Relaxed structures from a DFT study of interstitial C at the metastable form of the coincidence interface of Al3Sc(111) with N-terminated wurtzite AlN(000-1)

They can include metastable forms and reference structures, such as a clean host or a free molecule. Learned potentials proposed many of the starting structures, and made any amorphous part.

A periodic cell (Al133CN52Sc27), relaxed in r2SCAN with the first 42 atoms held:
213
Lattice="11.5584 0 0 -5.7792 10.0099 0 0.3894 -1.8111 26.6901" pbc="T T T"
Al 9.42 2.101 21.526
N 1.853 -0.724 21.648
N 4.977 0.054 21.647
N 8.051 0.807 21.589
N -0.331 1.564 21.59
N 5.889 3.166 21.634
N -2.583 3.933 21.593
N 0.543 4.616 21.643
N 3.635 5.432 21.63
N -1.694 6.969 21.648
N 4.478 8.525 21.636
N 2.796 2.352 21.708
N 6.724 6.248 21.71
N 1.389 7.705 21.703
Al 0.049 -0.235 22.244
Al 3.196 0.533 22.243
Al 6.301 1.373 22.24
Al -1.216 5.163 22.246
Al 1.875 5.885 22.248
Al 4.902 6.737 22.244
Al -3.457 7.501 22.243
Al -0.384 8.271 22.239
Al 8.496 -0.977 22.255
Al 0.986 2.839 22.268
Al 4.128 3.683 22.251
Al 7.207 4.435 22.262
Al 2.168 -0.406 24.785
Al 5.074 -0.422 24.788
Al 5.026 4.549 24.825
Al 2.16 4.64 24.823
Al -2.169 7.077 24.792
Al 3.672 7.075 24.819
Al 8.001 -0.41 24.886
Al 10.89 -0.394 24.856
Al 6.504 2.029 24.861
Al 0.692 2.117 24.888
Sc 3.564 2.085 24.885
Al 7.94 4.536 24.891
Al -0.761 4.61 24.861
Sc 6.538 7.043 24.883
Sc 0.753 7.132 24.888
Sc 9.395 2.08 24.975
Al 3.228 2.209 0.535
Al 1.768 4.739 0.54
Al 4.665 4.704 0.522
Al 0.32 7.229 0.517
Al 6.098 7.199 0.538
Al -3.996 9.732 0.535
Al -1.123 9.723 0.534
Al 1.804 9.722 0.534
Al 4.684 9.729 0.516
Sc 0.36 2.239 0.573
Sc 6.119 2.182 0.571
Al 9.023 2.207 0.569
Al -1.117 4.74 0.575
Al 7.538 4.703 0.573
Sc -2.59 7.231 0.575
Sc 3.223 7.222 0.579
Al 0.335 0.543 2.917
Sc 3.22 0.538 2.911
Al 6.109 0.534 2.917
Sc 9.003 0.529 2.905
Al -1.113 3.049 2.927
Al 4.66 3.037 2.921
Al 7.555 3.04 2.929
Al 1.78 3.052 2.914
Al 3.214 5.548 2.931
Sc 6.096 5.541 2.919
Al -2.568 5.551 2.936
Sc 0.33 5.56 2.914
Al -4.014 8.046 2.918
Al -1.125 8.049 2.919
Al 1.777 8.046 2.923
Al 4.663 8.04 2.925
Al 1.772 1.366 5.269
Al 4.662 1.36 5.284
Al 7.55 1.356 5.272
Al 10.431 1.362 5.259
Al 0.33 3.886 5.268
Sc 3.213 3.863 5.3
Al 6.097 3.879 5.29
Sc 8.99 3.876 5.311
Al -1.115 6.371 5.304
Al 1.767 6.369 5.316
Al 4.658 6.366 5.309
Al 7.535 6.372 5.302
Al -2.567 8.855 5.277
Sc 0.318 8.863 5.273
Al 3.213 8.858 5.286
Sc 6.103 8.872 5.284
Al 7.513 -0.32 7.638
Al 10.402 -0.279 7.604
Sc 0.306 2.244 7.565
Sc 6.139 2.192 7.606
Al 1.806 -0.265 7.651
Al 4.6 -0.314 7.655
Al 3.231 2.147 7.693
Al 8.988 2.215 7.653
Al -1.112 4.712 7.692
Al 1.784 4.689 7.682
Al 4.678 4.683 7.671
Al 7.54 4.707 7.699
Sc -2.587 7.173 7.676
Al 0.306 7.198 7.695
Sc 3.216 7.208 7.717
Al 6.103 7.217 7.688
Al 0.374 0.631 9.786
Al 5.943 0.307 9.86
Sc 8.924 0.555 10.016
Al 4.696 2.775 9.984
Al -1.143 3.036 9.99
Al 3.256 5.483 10.038
Al -4.061 8.232 9.972
Al 1.965 2.781 10.064
Al 7.634 3.072 10.059
Sc 0.391 5.415 10.124
Al -2.56 5.51 10.112
Sc 6.092 5.555 10.126
Al -1.262 8.012 10.101
Al 1.669 8.02 10.087
Al 4.655 8.159 10.102
C 1.408 1.291 11.427
Sc 3.317 0.395 11.945
Sc 0.121 -0.294 12.255
Sc 6.411 1.535 12.276
Sc 3.777 3.91 12.295
Al -3.422 7.271 12.317
Al 9.328 2.234 12.431
Al 0.581 2.875 12.357
Al 7.474 4.467 12.434
Al -1.308 4.938 12.435
Al 1.916 6.242 12.429
Al 4.713 6.687 12.424
Al -0.028 8.449 12.395
Al 2.784 9.012 12.444
N 3.22 0.552 14.184
N -3.459 7.471 14.246
N 0.952 2.886 14.272
N 4.063 3.657 14.343
N -0.342 8.253 14.299
N 8.544 -0.949 14.4
N 0.092 -0.203 14.377
N 6.326 1.376 14.37
N 9.417 2.099 14.398
N 7.201 4.432 14.361
N -1.238 5.182 14.356
N 1.851 5.982 14.36
N 4.97 6.748 14.358
Al 1.9 -0.715 14.801
Al 4.974 0.065 14.798
Al 2.743 2.319 14.801
Al 6.744 6.226 14.845
Al -1.673 6.982 14.83
Al 8.092 0.838 14.909
Al -0.367 1.587 14.883
Al 5.847 3.167 14.874
Al -2.579 3.898 14.887
Al 0.541 4.683 14.851
Al 3.629 5.469 14.881
Al 1.425 7.769 14.885
Al 4.538 8.535 14.893
N 1.888 -0.728 16.721
N 4.968 0.051 16.725
N 2.749 2.342 16.716
N 6.755 6.233 16.749
N -1.693 6.989 16.74
N 8.092 0.832 16.83
N -0.359 1.599 16.806
N 5.857 3.154 16.771
N -2.58 3.901 16.814
N 0.542 4.664 16.757
N 3.636 5.448 16.779
N 1.408 7.754 16.777
N 4.527 8.518 16.79
Al 8.526 -0.99 17.306
Al 0.105 -0.225 17.269
Al 3.2 0.559 17.285
Al 6.283 1.346 17.273
Al 9.424 2.11 17.347
Al 1 2.877 17.292
Al 4.071 3.641 17.283
Al 7.184 4.441 17.293
Al -1.23 5.199 17.282
Al 1.858 5.959 17.307
Al 4.978 6.726 17.309
Al -3.465 7.496 17.296
Al -0.367 8.275 17.294
N 8.506 -1.01 19.203
N 0.1 -0.237 19.175
N 3.191 0.563 19.196
N 6.271 1.344 19.178
N 1.019 2.869 19.191
N 4.082 3.64 19.192
N 7.178 4.455 19.194
N -1.224 5.207 19.183
N 1.856 5.946 19.207
N 4.97 6.724 19.209
N -3.47 7.49 19.203
N -0.364 8.271 19.203
N 9.423 2.106 19.339
Al 1.87 -0.73 19.746
Al 4.961 0.052 19.745
Al 8 0.753 19.68
Al -0.254 1.552 19.684
Al 5.861 3.151 19.738
Al -2.604 4.009 19.686
Al 0.543 4.654 19.75
Al 3.637 5.435 19.737
Al -1.689 6.99 19.747
Al 4.513 8.515 19.741
Al 2.785 2.358 19.776
Al 6.733 6.24 19.778
Al 1.398 7.72 19.772

A periodic cell (Al133CN52Sc27), relaxed in r2SCAN with the first 42 atoms held:
213
Lattice="11.5584 0 0 -5.7792 10.0099 0 0.3894 -1.8111 26.6901" pbc="T T T"
Al 9.42 2.101 21.526
N 1.853 -0.724 21.648
N 4.977 0.054 21.647
N 8.051 0.807 21.589
N -0.331 1.564 21.59
N 5.889 3.166 21.634
N -2.583 3.933 21.593
N 0.543 4.616 21.643
N 3.635 5.432 21.63
N -1.694 6.969 21.648
N 4.478 8.525 21.636
N 2.796 2.352 21.708
N 6.724 6.248 21.71
N 1.389 7.705 21.703
Al 0.049 -0.235 22.244
Al 3.196 0.533 22.243
Al 6.301 1.373 22.24
Al -1.216 5.163 22.246
Al 1.875 5.885 22.248
Al 4.902 6.737 22.244
Al -3.457 7.501 22.243
Al -0.384 8.271 22.239
Al 8.496 -0.977 22.255
Al 0.986 2.839 22.268
Al 4.128 3.683 22.251
Al 7.207 4.435 22.262
Al 2.168 -0.406 24.785
Al 5.074 -0.422 24.788
Al 5.026 4.549 24.825
Al 2.16 4.64 24.823
Al -2.169 7.077 24.792
Al 3.672 7.075 24.819
Al 8.001 -0.41 24.886
Al 10.89 -0.394 24.856
Al 6.504 2.029 24.861
Al 0.692 2.117 24.888
Sc 3.564 2.085 24.885
Al 7.94 4.536 24.891
Al -0.761 4.61 24.861
Sc 6.538 7.043 24.883
Sc 0.753 7.132 24.888
Sc 9.395 2.08 24.975
Al 3.236 2.214 0.535
Al 1.775 4.745 0.541
Al 4.673 4.709 0.522
Al 0.327 7.233 0.52
Al 6.105 7.202 0.538
Al -3.989 9.737 0.534
Al -1.115 9.728 0.536
Al 1.811 9.726 0.538
Al 4.69 9.734 0.518
Sc 0.367 2.246 0.574
Sc 6.128 2.187 0.575
Al 9.029 2.212 0.572
Al -1.11 4.746 0.576
Al 7.545 4.709 0.575
Sc -2.582 7.236 0.579
Sc 3.229 7.227 0.577
Sc 3.234 0.548 2.909
Al 6.122 0.541 2.924
Sc 9.017 0.54 2.909
Al 0.349 0.555 2.913
Al 4.677 3.045 2.923
Al 7.568 3.048 2.936
Al -1.101 3.058 2.933
Al 1.795 3.06 2.912
Sc 6.109 5.548 2.923
Al -2.554 5.559 2.944
Sc 0.343 5.566 2.918
Al 3.229 5.556 2.926
Al 4.676 8.047 2.919
Al -3.998 8.053 2.916
Al -1.11 8.058 2.928
Al 1.789 8.055 2.93
Al 1.789 1.38 5.265
Al 4.681 1.371 5.292
Al 7.57 1.366 5.286
Al 10.454 1.373 5.271
Al 0.351 3.905 5.277
Sc 3.233 3.878 5.288
Al 6.118 3.886 5.306
Sc 9.012 3.885 5.327
Al -1.106 6.386 5.313
Al 1.785 6.384 5.314
Al 4.679 6.374 5.311
Al 7.558 6.382 5.312
Al -2.557 8.867 5.284
Sc 0.336 8.877 5.293
Al 3.236 8.876 5.288
Sc 6.12 8.882 5.261
Al 1.792 -0.253 7.613
Al 7.558 -0.314 7.649
Al 10.498 -0.265 7.624
Sc 6.165 2.191 7.634
Sc 0.352 2.276 7.581
Al 4.596 -0.307 7.685
Al 3.259 2.157 7.684
Al 9.033 2.218 7.675
Al -1.094 4.732 7.709
Al 1.817 4.72 7.686
Al 4.698 4.68 7.685
Al 7.555 4.718 7.72
Sc -2.581 7.188 7.712
Al 0.323 7.217 7.695
Sc 3.259 7.217 7.698
Al 6.13 7.246 7.68
Al 0.468 0.715 9.824
Al 5.968 0.29 9.876
Sc 8.974 0.542 10.023
Al 4.696 2.737 10.019
Al -1.074 3.046 10.039
Al 1.985 2.995 10.012
Al 3.258 5.525 10.035
Al 1.721 8.028 10.037
Al 4.676 8.162 10.036
Al -4.06 8.385 10.046
Al 7.677 3.038 10.073
Al -2.532 5.507 10.146
Sc 0.371 5.504 10.121
Sc 6.129 5.554 10.184
Al -1.342 8.024 10.19
C 6.102 7.613 11.397
Sc 3.237 0.553 11.943
Sc -0.06 -0.383 12.249
Sc 6.38 1.556 12.274
Al 0.709 2.768 12.347
Sc 3.7 3.881 12.292
Al -3.66 7.203 12.308
Al 9.366 2.219 12.439
Al 7.532 4.391 12.447
Al -1.25 4.888 12.426
Al 1.885 6.284 12.416
Al 0.005 8.475 12.385
Al 4.701 6.672 12.462
Al 2.72 9.019 12.474
N 3.185 0.553 14.147
N -3.501 7.455 14.211
N 0.949 2.878 14.297
N 4.056 3.658 14.349
N -1.238 5.178 14.34
N 1.857 5.976 14.344
N -0.366 8.257 14.279
N 8.526 -0.95 14.433
N 0.067 -0.229 14.375
N 6.315 1.375 14.371
N 9.417 2.086 14.396
N 7.211 4.413 14.373
N 4.958 6.721 14.37
Al 1.87 -0.728 14.782
Al 4.955 0.065 14.78
Al 2.737 2.325 14.8
Al 0.54 4.679 14.845
Al -1.699 6.98 14.798
Al 8.08 0.837 14.918
Al -0.37 1.569 14.874
Al 5.838 3.163 14.876
Al -2.57 3.887 14.889
Al 3.621 5.452 14.903
Al 6.733 6.202 14.862
Al 1.404 7.765 14.881
Al 4.516 8.516 14.909
N 1.881 -0.735 16.708
N 4.953 0.049 16.711
N 2.746 2.334 16.716
N -1.709 6.985 16.717
N 8.083 0.833 16.837
N -0.364 1.59 16.804
N 5.85 3.151 16.774
N -2.578 3.895 16.815
N 0.537 4.665 16.753
N 3.626 5.442 16.792
N 6.748 6.224 16.756
N 1.391 7.746 16.773
N 4.518 8.507 16.8
Al 8.513 -0.995 17.302
Al 0.098 -0.231 17.267
Al 3.189 0.553 17.282
Al 6.272 1.342 17.27
Al 9.423 2.105 17.349
Al 0.993 2.872 17.284
Al 4.065 3.633 17.289
Al 7.183 4.431 17.294
Al -1.235 5.2 17.277
Al 1.847 5.956 17.312
Al 4.971 6.718 17.318
Al -3.472 7.492 17.294
Al -0.383 8.271 17.283
N 8.499 -1.013 19.201
N 0.097 -0.241 19.174
N 3.185 0.559 19.194
N 6.264 1.34 19.177
N 1.015 2.868 19.187
N 4.078 3.636 19.196
N 7.176 4.451 19.195
N -1.228 5.208 19.179
N 1.851 5.945 19.21
N 4.967 6.72 19.215
N -3.474 7.488 19.201
N -0.372 8.269 19.195
N 9.421 2.103 19.34
Al 1.866 -0.733 19.747
Al 4.956 0.049 19.745
Al 7.996 0.751 19.678
Al -0.256 1.55 19.683
Al 5.858 3.147 19.738
Al -2.605 4.007 19.685
Al 0.539 4.652 19.749
Al 3.632 5.432 19.739
Al -1.693 6.989 19.747
Al 4.508 8.513 19.74
Al 2.78 2.355 19.775
Al 6.731 6.236 19.779
Al 1.391 7.72 19.771

A periodic cell (Al133CN52Sc27), relaxed in r2SCAN with the first 42 atoms held:
213
Lattice="11.5584 0 0 -5.7792 10.0099 0 0.3894 -1.8111 26.6901" pbc="T T T"
Al 9.42 2.101 21.526
N 1.853 -0.724 21.648
N 4.977 0.054 21.647
N 8.051 0.807 21.589
N -0.331 1.564 21.59
N 5.889 3.166 21.634
N -2.583 3.933 21.593
N 0.543 4.616 21.643
N 3.635 5.432 21.63
N -1.694 6.969 21.648
N 4.478 8.525 21.636
N 2.796 2.352 21.708
N 6.724 6.248 21.71
N 1.389 7.705 21.703
Al 0.049 -0.235 22.244
Al 3.196 0.533 22.243
Al 6.301 1.373 22.24
Al -1.216 5.163 22.246
Al 1.875 5.885 22.248
Al 4.902 6.737 22.244
Al -3.457 7.501 22.243
Al -0.384 8.271 22.239
Al 8.496 -0.977 22.255
Al 0.986 2.839 22.268
Al 4.128 3.683 22.251
Al 7.207 4.435 22.262
Al 2.168 -0.406 24.785
Al 5.074 -0.422 24.788
Al 5.026 4.549 24.825
Al 2.16 4.64 24.823
Al -2.169 7.077 24.792
Al 3.672 7.075 24.819
Al 8.001 -0.41 24.886
Al 10.89 -0.394 24.856
Al 6.504 2.029 24.861
Al 0.692 2.117 24.888
Sc 3.564 2.085 24.885
Al 7.94 4.536 24.891
Al -0.761 4.61 24.861
Sc 6.538 7.043 24.883
Sc 0.753 7.132 24.888
Sc 9.395 2.08 24.975
Al 3.228 2.222 0.539
Al 4.666 4.716 0.525
Al 1.768 4.753 0.547
Al 0.321 7.241 0.527
Al 6.099 7.212 0.542
Al -3.998 9.743 0.539
Al -1.122 9.736 0.538
Al 1.804 9.734 0.543
Al 4.683 9.742 0.522
Sc 6.119 2.194 0.58
Al 9.022 2.221 0.58
Sc 0.358 2.253 0.577
Al 7.539 4.716 0.579
Al -1.117 4.753 0.581
Sc -2.587 7.243 0.58
Sc 3.222 7.236 0.582
Al 0.335 0.569 2.921
Sc 3.219 0.566 2.917
Al 6.111 0.559 2.936
Sc 9.006 0.556 2.925
Al -1.115 3.072 2.945
Al 1.777 3.074 2.922
Al 4.664 3.058 2.931
Al 7.553 3.06 2.95
Al -2.569 5.568 2.949
Sc 0.331 5.58 2.928
Al 3.214 5.571 2.934
Sc 6.092 5.56 2.927
Al -4.013 8.07 2.918
Al -1.121 8.074 2.932
Al 1.776 8.072 2.938
Al 4.662 8.064 2.927
Al 1.767 1.405 5.286
Al 4.669 1.399 5.306
Al 7.552 1.39 5.309
Al 10.433 1.397 5.296
Al 0.33 3.918 5.298
Sc 3.209 3.905 5.295
Al 6.095 3.902 5.317
Sc 8.993 3.912 5.35
Al -1.11 6.403 5.318
Al 1.771 6.406 5.324
Al 4.657 6.397 5.319
Al 7.529 6.402 5.293
Al -2.572 8.899 5.273
Sc 0.323 8.895 5.314
Al 3.212 8.903 5.312
Sc 6.098 8.903 5.274
Al 1.782 -0.218 7.632
Sc 0.318 2.288 7.627
Sc -2.62 7.239 7.619
Al 4.586 -0.261 7.671
Al 7.528 -0.289 7.684
Al 10.447 -0.242 7.66
Al 3.233 2.192 7.689
Sc 6.147 2.212 7.683
Al 9.003 2.243 7.698
Al 1.776 4.746 7.713
Al 4.664 4.705 7.705
Al 7.517 4.76 7.713
Al 0.284 7.247 7.746
Sc 3.216 7.244 7.709
Al 6.094 7.271 7.693
Al -1.123 4.774 7.759
Al 0.45 0.695 9.894
Al 5.901 0.243 9.987
Al 4.679 2.804 10.01
Al 1.973 3.01 10.006
Al 3.275 5.539 10.037
Al -1.356 8.06 10.007
Al -4.062 8.344 10.01
Sc 8.935 0.589 10.051
Al -1.089 3.079 10.075
Al 7.682 3.132 10.07
Al -2.578 5.625 10.095
Al 4.664 8.178 10.051
Sc 0.348 5.538 10.214
Sc 6.128 5.615 10.16
Al 1.722 8.069 10.153
C -1.489 6.672 11.572
Sc 3.119 0.662 11.907
Sc 6.374 1.685 12.233
Sc 0.099 -0.542 12.296
Sc 3.693 3.885 12.304
Al -3.365 7.18 12.276
Al -0.138 7.973 12.329
Al 9.346 2.194 12.426
Al 0.75 2.82 12.358
Al 4.687 6.698 12.431
Al 2.941 8.976 12.435
Al 7.427 4.427 12.463
Al -1.34 4.902 12.505
Al 2.006 6.225 12.458
N 3.203 0.546 14.121
N -3.446 7.441 14.211
N -0.345 8.236 14.223
N 6.314 1.353 14.32
N 0.946 2.864 14.31
N 8.522 -0.963 14.378
N 0.1 -0.236 14.372
N 9.424 2.078 14.373
N 4.062 3.65 14.354
N 7.204 4.406 14.398
N -1.225 5.147 14.396
N 1.864 5.968 14.389
N 4.978 6.711 14.37
Al 4.969 0.045 14.748
Al 1.913 -0.745 14.78
Al 2.744 2.315 14.792
Al 6.754 6.207 14.842
Al -1.675 6.957 14.819
Al 8.078 0.822 14.881
Al -0.363 1.557 14.87
Al 5.839 3.147 14.872
Al -2.577 3.87 14.902
Al 0.552 4.662 14.868
Al 3.64 5.447 14.905
Al 1.418 7.762 14.872
Al 4.525 8.505 14.878
N 1.895 -0.744 16.703
N 4.963 0.033 16.686
N 2.752 2.322 16.711
N 6.762 6.223 16.749
N -1.688 6.98 16.728
N 8.087 0.822 16.808
N -0.363 1.58 16.799
N 5.855 3.132 16.77
N -2.577 3.881 16.822
N 0.55 4.652 16.771
N 3.641 5.434 16.796
N 1.398 7.749 16.765
N 4.521 8.505 16.777
Al 8.521 -0.998 17.296
Al 0.105 -0.24 17.256
Al 3.202 0.544 17.276
Al 6.279 1.328 17.264
Al 9.424 2.091 17.347
Al 1 2.859 17.286
Al 4.071 3.623 17.285
Al 7.183 4.426 17.286
Al -1.226 5.187 17.277
Al 1.859 5.952 17.306
Al 4.982 6.716 17.307
Al -3.46 7.485 17.294
Al -0.37 8.267 17.291
N 8.505 -1.015 19.195
N 0.102 -0.247 19.167
N 3.194 0.553 19.189
N 6.269 1.332 19.171
N 1.019 2.859 19.188
N 4.082 3.631 19.194
N 7.176 4.447 19.19
N -1.225 5.203 19.18
N 1.856 5.944 19.207
N 4.972 6.72 19.209
N -3.468 7.484 19.201
N -0.365 8.266 19.198
N 9.422 2.095 19.338
Al 1.871 -0.736 19.745
Al 4.96 0.046 19.747
Al 8 0.746 19.681
Al -0.253 1.543 19.682
Al 5.861 3.143 19.735
Al -2.605 4.003 19.681
Al 0.544 4.648 19.746
Al 3.637 5.43 19.734
Al -1.688 6.984 19.747
Al 4.513 8.51 19.739
Al 2.785 2.35 19.774
Al 6.734 6.233 19.776
Al 1.398 7.716 19.771

A slab (Al133CN52Sc27, net moment 0.2 μB), relaxed in r2SCAN with the first 42 atoms held:
213
Lattice="11.5584 0 0 -5.7792 10.0099 0 0 0 37.69" pbc="T T F"
N 8.051 0.807 13.53
N -0.331 1.564 13.531
Al 9.42 2.101 13.467
N 8.975 3.933 13.534
N 4.977 0.054 13.588
N 2.796 2.352 13.649
N 5.889 3.166 13.575
N 0.543 4.616 13.584
N 3.635 5.432 13.571
N -1.694 6.969 13.589
N 1.389 7.705 13.645
N 4.478 8.525 13.577
N -3.926 9.286 13.589
N 6.724 6.248 13.651
Al 3.196 0.533 14.184
Al 6.301 1.373 14.181
Al 0.986 2.839 14.209
Al 4.128 3.683 14.192
Al 7.207 4.435 14.203
Al -1.216 5.163 14.187
Al 1.875 5.885 14.189
Al 4.902 6.737 14.185
Al -3.457 7.501 14.184
Al -0.384 8.271 14.18
Al 2.717 9.033 14.196
Al 5.828 9.775 14.185
Al -2.169 7.077 16.733
Al -3.611 9.604 16.727
Al -0.705 9.588 16.729
Al 6.504 2.029 16.802
Al 0.692 2.117 16.83
Sc 3.564 2.085 16.826
Al 5.026 4.549 16.766
Al 7.94 4.536 16.832
Al -0.761 4.61 16.803
Al 2.16 4.64 16.764
Sc 6.538 7.043 16.824
Sc 0.753 7.132 16.829
Al 3.672 7.075 16.76
Al 2.222 9.6 16.828
Al 5.111 9.616 16.797
Sc 9.395 2.08 16.916
C 1.392 1.172 6.173
N 0.407 0.212 6.291
N 2.701 0.788 6.253
N 1.045 2.556 6.392
N 4.166 3.708 6.517
N 1.883 5.901 6.521
N 4.997 6.759 6.492
N -3.438 7.449 6.538
N -0.371 8.224 6.509
N 6.3 1.346 6.614
N 7.202 4.435 6.601
N -1.227 5.123 6.584
N 2.703 9.051 6.609
Al 0.497 4.629 6.83
Al 3.747 5.449 6.834
Al 6.74 6.274 6.845
Al -1.675 6.933 6.824
Al 1.384 7.764 6.844
Al 8.03 0.802 6.914
N 9.324 2.121 6.881
Al 2.917 2.527 6.931
Al 5.855 3.112 6.876
Al 8.991 3.935 6.947
Al 4.35 8.383 6.878
Al -3.869 9.154 6.872
Al -0.586 9.971 6.881
Al -0.528 1.65 7.016
N 4.904 0.04 8.766
N 2.791 2.358 8.818
N 5.884 3.179 8.848
N 0.599 4.599 8.75
N 3.63 5.473 8.816
N 6.752 6.208 8.818
N -1.685 6.968 8.836
N 1.402 7.684 8.808
N 4.574 8.563 8.764
N -3.913 9.301 8.784
N -0.342 1.589 8.917
N 8.04 0.791 9.005
Al 9.363 2.11 9.018
N 8.943 3.943 8.952
Al 6.252 1.355 9.199
Al 4.108 3.683 9.245
Al -1.208 5.189 9.184
Al 4.987 6.74 9.215
Al -3.455 7.476 9.21
Al -0.374 8.242 9.216
Al 2.74 8.992 9.189
Al 3.181 0.561 9.294
Al 1.03 2.852 9.305
Al 7.173 4.454 9.323
Al 1.87 5.929 9.286
Al 5.887 9.789 9.298
N 3.185 0.56 11.213
N 6.242 1.348 11.166
N 1.025 2.866 11.208
N 4.088 3.655 11.193
N 7.173 4.46 11.234
N -1.191 5.196 11.158
N 1.855 5.931 11.207
N 4.97 6.736 11.178
N -3.469 7.492 11.188
N -0.355 8.275 11.184
N 2.74 8.968 11.164
N 5.873 9.764 11.197
N 9.427 2.106 11.409
Al 8.028 0.772 11.457
Al 8.977 3.973 11.541
Al -0.299 1.564 11.575
Al 5.863 3.145 11.65
Al 3.645 5.445 11.641
Al -1.681 6.977 11.619
Al 4.971 0.049 11.658
Al 2.794 2.364 11.685
Al 0.542 4.65 11.676
Al 6.736 6.247 11.669
Al 1.402 7.723 11.653
Al 4.503 8.51 11.657
Al -3.912 9.27 11.668
Sc 0.758 0.44 19.227
Al 3.628 0.398 19.169
Sc 6.516 0.378 19.222
Al 9.421 0.395 19.203
Al -0.712 2.944 19.205
Al 2.159 2.945 19.174
Al 5.071 2.906 19.155
Al 7.927 2.907 19.206
Sc -2.196 5.431 19.223
Al 0.718 5.42 19.154
Sc 3.62 5.42 19.227
Al 6.493 5.392 19.174
Al -3.596 7.937 19.171
Al -0.731 7.923 19.171
Al 2.206 7.921 19.174
Al 5.074 7.933 19.153
Al -0.702 1.249 21.568
Al 5.066 1.242 21.562
Al 7.952 1.24 21.564
Al 2.181 1.252 21.567
Sc 6.503 3.746 21.553
Al -2.163 3.76 21.566
Sc 0.733 3.761 21.55
Al 3.619 3.755 21.567
Al 5.066 6.247 21.564
Al -3.608 6.255 21.56
Al -0.717 6.258 21.554
Al 2.183 6.253 21.56
Sc 3.632 8.749 21.55
Al -5.037 8.761 21.562
Sc -2.157 8.756 21.551
Al 0.733 8.753 21.559
Al 0.736 2.079 23.923
Sc 3.626 2.081 23.95
Al 6.511 2.08 23.919
Sc 9.403 2.084 23.93
Al -0.711 4.587 23.922
Al 2.179 4.588 23.921
Al 5.074 4.581 23.924
Al 7.956 4.582 23.921
Al -2.156 7.093 23.927
Sc 0.729 7.089 23.929
Al 3.629 7.08 23.913
Sc 6.52 7.085 23.936
Al -3.592 9.588 23.933
Al -0.718 9.586 23.926
Al 2.172 9.591 23.915
Al 5.077 9.589 23.922
Sc 0.735 0.41 26.294
Al 3.63 0.403 26.336
Sc 6.509 0.414 26.254
Al 9.398 0.431 26.285
Al -0.714 2.92 26.288
Al 2.178 2.916 26.302
Al 5.083 2.911 26.31
Al 7.959 2.918 26.3
Sc -2.148 5.425 26.26
Al 0.732 5.43 26.302
Sc 3.641 5.419 26.276
Al 6.527 5.418 26.312
Al -3.58 7.93 26.321
Al -0.717 7.923 26.332
Al 2.158 7.915 26.274
Al 5.082 7.921 26.281
Al 8.02 1.273 28.633
Al 9.37 3.743 28.604
Sc 0.714 3.761 28.647
Al 2.245 6.203 28.601
Al 0.736 8.714 28.65
Sc 3.606 8.738 28.568
Al -0.701 1.234 28.67
Al 2.147 1.239 28.692
Al 5.151 1.196 28.749
Sc 6.489 3.737 28.691
Al 3.633 3.764 28.666
Al -3.575 6.246 28.678
Al 5.08 6.246 28.69
Al -0.73 6.269 28.713
Al -5.047 8.774 28.716
Sc -2.179 8.779 28.808
Al 0.964 7.033 30.805
Al 9.548 2.247 30.912
Al 0.753 2.09 31.035
Sc 3.624 2.088 30.969
Al 2.275 4.605 31.002
Al 8.297 4.695 30.996
Al 3.685 7.123 31.033
Sc 6.64 7.062 31.044
Al 5.016 9.644 31.041
Sc 2.03 9.782 31.046
Al 4.96 4.713 31.09
Al -3.846 9.747 31.152
